Relaxed structures from a DFT study of the aqueous oxidation of the Si-H bond of Si(SiH3)2F-H (a cluster model of silicon) by peracetic acid; 3 further explicit waters, multistep oxidation

They can include metastable forms and fragments. Learned potentials proposed many of the starting structures.

The reactants' complex (2 C, 1 F, 17 H, 6 O and 3 Si atoms, singlet), relaxed in B3LYP-D4 in a continuum of water:
29
pbc="F F F"
F -2.635 -3.229 -0.756
Si -1.679 -1.878 -0.598
Si -2.606 -0.276 -2.049
Si 0.503 -2.591 -1.108
H -1.848 -1.523 0.832
O -0.203 0.233 -0.019
O 0.42 1.088 -0.975
C 1.751 1.217 -0.769
C 2.372 2.036 -1.858
O 2.337 0.711 0.165
O 1.591 -0.712 2.474
O -0.314 0.707 3.83
O -1.342 1.835 1.615
H -3.782 -0.848 -2.76
H -3.051 0.923 -1.293
H -1.611 0.145 -3.067
H 1.298 -2.775 0.135
H 1.194 -1.602 -1.974
H 0.458 -3.892 -1.83
H -2.305 1.72 1.606
H 3.041 2.78 -1.402
H 1.618 2.527 -2.485
H 2.98 1.359 -2.48
H -0.68 0.895 0.609
H 1.736 -0.248 1.621
H 0.144 1.314 4.43
H 0.404 0.184 3.389
H 1.244 -1.582 2.223
H -1.033 1.481 2.493

The products' complex (2 C, 1 F, 17 H, 6 O and 3 Si atoms, singlet), relaxed in B3LYP-D4 in a continuum of water:
29
pbc="F F F"
F -3.481 -0.631 -1.272
Si -1.956 -0.631 -0.661
Si -0.721 -2.175 -1.939
Si -2.176 -1.132 1.639
H -1.147 1.503 -0.187
O -1.348 0.868 -0.938
O 1.049 0.542 2.033
C 1.754 -0.183 1.328
C 2.116 -1.59 1.703
O 2.246 0.202 0.169
O 0.341 1.769 -2.925
O 1.722 2.606 -0.686
O -0.549 2.465 0.992
H 0.659 -2.251 -1.395
H -1.342 -3.524 -1.869
H -0.661 -1.739 -3.359
H -3.362 -2.013 1.816
H -2.366 0.103 2.441
H -0.973 -1.856 2.118
H -0.321 1.378 -2.31
H 1.617 -2.276 1
H 1.79 -1.813 2.726
H 3.2 -1.742 1.6
H 0.764 1.008 -3.353
H 1.318 2.383 -1.561
H 0.963 2.904 -0.147
H 2.004 1.16 -0.087
H -1.168 2.838 1.637
H 0.027 1.829 1.486

An intermediate (2 C, 1 F, 17 H, 6 O and 3 Si atoms, singlet), relaxed in B3LYP-D4 in a continuum of water:
29
pbc="F F F"
F -3.117 1.043 2.598
Si -1.816 0.824 1.451
Si -3.316 0.956 -0.359
Si -1.243 -1.304 2.293
H -1.078 2.03 1.916
O -0.268 0.798 0.215
O -0.303 -0.392 -0.591
C 0.086 -0.202 -1.862
C -0.058 -1.466 -2.655
O 0.487 0.863 -2.296
O 2.924 1.913 -1.32
O 3.013 -1.481 1.126
O 2.145 0.952 0.937
H -4.309 -0.155 -0.289
H -2.691 0.906 -1.708
H -4.098 2.224 -0.282
H 0.197 -1.645 2.135
H -1.566 -1.411 3.744
H -2.021 -2.375 1.607
H 2.554 1.363 0.095
H -0.287 -2.329 -2.018
H -0.877 -1.318 -3.377
H 0.87 -1.638 -3.219
H 1.131 0.874 0.713
H 2.091 1.694 -1.79
H 2.3 -2.024 1.503
H 3.758 -1.586 1.74
H 2.984 2.882 -1.339
H 2.509 0.005 1.031
